Relaxed structures: Cmcm YGe3(010) on Fm-3m LiF(100)

1 cell of YGe3(010) on 2 of LiF(100), with [100] along [001]; the film is strained by +2.1% and −0.8% in the plane and −0.2% along its normal. The learned potential PET-MAD placed the film on the substrate, for up to three pairs of terminations. DFT then relaxed up to 6 Å on each side of the interface, with the rest of the substrate held and the rest of the film rigid, and the same atoms of each slab alone.

The interface (18 F, 12 Ge, 18 Li and 4 Y atoms), relaxed in r2SCAN+rVV10:
52
Lattice="2.8046 2.8046 0 -2.8046 2.8046 0 0 0 50.4" pbc="T T F"
F -1.398 1.402 6.508
F -1.398 4.207 6.508
Li -2.803 2.803 6.59
Li 0.001 2.803 6.59
Li -1.398 1.404 8.523
F -2.802 2.804 8.534
F 0.003 2.804 8.534
Li -1.398 4.209 8.523
Li 0 0 10.523
F -1.402 1.402 10.523
F 1.402 1.402 10.523
Li 0 2.805 10.523
F 0 0 12.506
Li -1.402 1.402 12.506
Li 1.402 1.402 12.506
F 0 2.805 12.506
Li 0 0 14.489
F -1.402 1.402 14.489
F 1.402 1.402 14.489
Li 0 2.805 14.489
F 0 0 16.473
Li -1.402 1.402 16.473
Li 1.402 1.402 16.473
F 0 2.805 16.473
F -1.401 1.402 18.469
Li -2.804 2.804 18.471
Li 0 2.804 18.472
F -1.401 4.207 18.465
Li -1.4 1.401 20.43
F -2.803 2.804 20.481
F 0.002 2.804 20.481
Li -1.401 4.206 20.497
F -1.399 4.206 22.364
Li -2.801 2.802 22.56
Li 0.002 2.805 22.577
F -1.398 1.4 22.839
Y -1.392 1.394 25.358
Ge -1.391 4.199 25.88
Ge 0.011 2.796 27.629
Y -2.793 2.796 28.56
Ge -1.391 1.392 30.814
Ge -1.393 4.202 30.786
Ge -1.389 1.392 33.283
Ge -1.387 4.193 33.254
Y 0.013 2.794 35.526
Ge -2.791 2.794 36.49
Ge -1.39 1.394 38.077
Y -1.39 4.199 39.041
Ge 0.021 2.803 41.332
Ge 0.002 5.605 41.304
Ge -2.777 2.786 43.804
Ge 0.023 2.788 43.822

The strained slab of Cmcm YGe3(010) alone (12 Ge and 4 Y atoms), relaxed in r2SCAN+rVV10:
16
Lattice="2.8046 2.8046 0 -2.8046 2.8046 0 0 0 32" pbc="T T F"
Y -1.376 1.383 6.761
Ge -1.376 4.188 7.317
Ge 0.026 2.785 9.032
Y -2.779 2.785 9.969
Ge -1.378 1.381 12.221
Ge -1.381 4.191 12.192
Ge -1.377 1.38 14.689
Ge -1.374 4.181 14.66
Y 0.026 2.783 16.933
Ge -2.778 2.783 17.897
Ge -1.377 1.382 19.484
Y -1.378 4.187 20.448
Ge 0.034 2.791 22.738
Ge 0.014 5.594 22.71
Ge -2.764 2.775 25.21
Ge 0.035 2.777 25.228

The interface (18 F, 12 Ge, 18 Li and 4 Y atoms), relaxed in r2SCAN+rVV10:
52
Lattice="2.8046 2.8046 0 -2.8046 2.8046 0 0 0 50.4" pbc="T T F"
F -1.398 1.402 6.523
F -1.398 4.207 6.523
Li -2.803 2.803 6.606
Li 0.001 2.803 6.606
Li -1.398 1.404 8.539
F -2.802 2.804 8.55
F 0.003 2.804 8.55
Li -1.398 4.209 8.539
Li 0 0 10.539
F -1.402 1.402 10.539
F 1.402 1.402 10.539
Li 0 2.805 10.539
F 0 0 12.522
Li -1.402 1.402 12.522
Li 1.402 1.402 12.522
F 0 2.805 12.522
Li 0 0 14.505
F -1.402 1.402 14.505
F 1.402 1.402 14.505
Li 0 2.805 14.505
F 0 0 16.488
Li -1.402 1.402 16.488
Li 1.402 1.402 16.488
F 0 2.805 16.488
Li -2.803 2.804 18.481
Li 0.001 2.803 18.481
F -1.402 4.206 18.48
F 1.403 4.206 18.48
F 0.001 2.803 20.469
Li -1.401 4.205 20.477
Li 1.404 4.204 20.479
F 0.001 5.607 20.469
Li 0.001 2.803 22.432
Li 0.002 5.605 22.439
F -1.402 4.204 22.47
F 1.405 4.203 22.474
Ge -1.346 1.421 25.642
Ge 1.28 1.489 25.64
Ge 1.451 1.48 28.136
Ge -1.507 1.523 28.153
Y -0.018 2.868 30.404
Ge -0.017 0.063 31.369
Ge -1.421 1.467 32.955
Y 1.383 1.467 33.92
Ge -0.022 0.068 36.163
Ge -0.019 2.868 36.192
Ge -0.015 0.059 38.632
Ge -0.018 2.867 38.66
Y -1.418 1.464 40.878
Ge 1.389 1.464 41.848
Ge -0.013 2.867 43.561
Y -0.013 0.065 44.08

The strained slab of Cmcm YGe3(010) alone (12 Ge and 4 Y atoms), relaxed in r2SCAN+rVV10:
16
Lattice="2.8046 2.8046 0 -2.8046 2.8046 0 0 0 32" pbc="T T F"
Ge -1.419 1.469 6.808
Ge 1.388 1.494 6.806
Ge -1.423 1.494 9.316
Ge 1.374 1.475 9.306
Y -0.024 2.889 11.552
Ge -0.023 0.085 12.516
Ge -1.427 1.489 14.103
Y 1.377 1.489 15.067
Ge -0.028 0.09 17.311
Ge -0.025 2.89 17.339
Ge -0.022 0.081 19.779
Ge -0.024 2.889 19.808
Y -1.424 1.486 22.026
Ge 1.383 1.486 22.995
Ge -0.019 2.889 24.708
Y -0.019 0.087 25.227

The interface (18 F, 12 Ge, 18 Li and 4 Y atoms), relaxed in r2SCAN+rVV10:
52
Lattice="2.8046 2.8046 0 -2.8046 2.8046 0 0 0 51.2" pbc="T T F"
F -1.398 1.402 6.833
F -1.398 4.207 6.833
Li -2.803 2.803 6.915
Li 0.001 2.803 6.915
Li -1.398 1.404 8.848
Li -1.398 4.209 8.848
F -2.802 2.804 8.859
F 0.003 2.804 8.859
Li 0 0 10.848
F -1.402 1.402 10.848
F 1.402 1.402 10.848
Li 0 2.805 10.848
F 0 0 12.832
Li -1.402 1.402 12.832
Li 1.402 1.402 12.832
F 0 2.805 12.832
Li 0 0 14.815
F -1.402 1.402 14.815
F 1.402 1.402 14.815
Li 0 2.805 14.815
F 0 0 16.798
Li -1.402 1.402 16.798
Li 1.402 1.402 16.798
F 0 2.805 16.798
F 1.4 1.404 18.78
Li -0.002 2.806 18.78
Li 2.802 2.806 18.78
F 1.4 4.208 18.781
Li 1.398 1.405 20.763
F -0.005 2.808 20.762
F 2.8 2.807 20.76
Li 1.398 4.209 20.777
F 1.394 1.408 22.737
Li -0.005 2.808 22.723
Li 2.8 2.807 22.712
F 1.397 4.21 22.792
Ge -1.267 4.116 25.919
Ge -2.227 2.271 27.231
Y 0.346 2.502 28.708
Ge -2.491 2.534 29.775
Ge -1.103 1.147 31.308
Y -1.104 3.952 32.272
Ge 0.298 2.548 34.544
Ge -2.509 2.553 34.516
Ge -2.503 2.544 36.984
Ge 0.3 2.547 37.013
Y -1.102 1.145 39.256
Ge -1.102 3.95 40.22
Ge 0.301 2.548 41.822
Y -2.504 2.548 42.695
Ge -1.094 1.154 45.14
Ge -1.089 3.941 45.131

The strained slab of Cmcm YGe3(010) alone (12 Ge and 4 Y atoms), relaxed in r2SCAN+rVV10:
16
Lattice="2.8046 2.8046 0 -2.8046 2.8046 0 0 0 33.6" pbc="T T F"
Ge -1.132 3.971 7.193
Ge -0.142 0.178 8.528
Y 0.059 2.779 9.983
Ge -2.713 2.747 11.047
Ge -1.3 1.333 12.577
Y -1.301 4.138 13.542
Ge -2.706 2.739 15.785
Ge 0.102 2.734 15.814
Ge -2.699 2.729 18.253
Ge 0.103 2.733 18.282
Y -1.299 1.331 20.526
Ge -1.299 4.136 21.49
Ge 0.104 2.734 23.091
Y -2.701 2.733 23.964
Ge -1.291 1.339 26.41
Ge -1.286 4.127 26.4
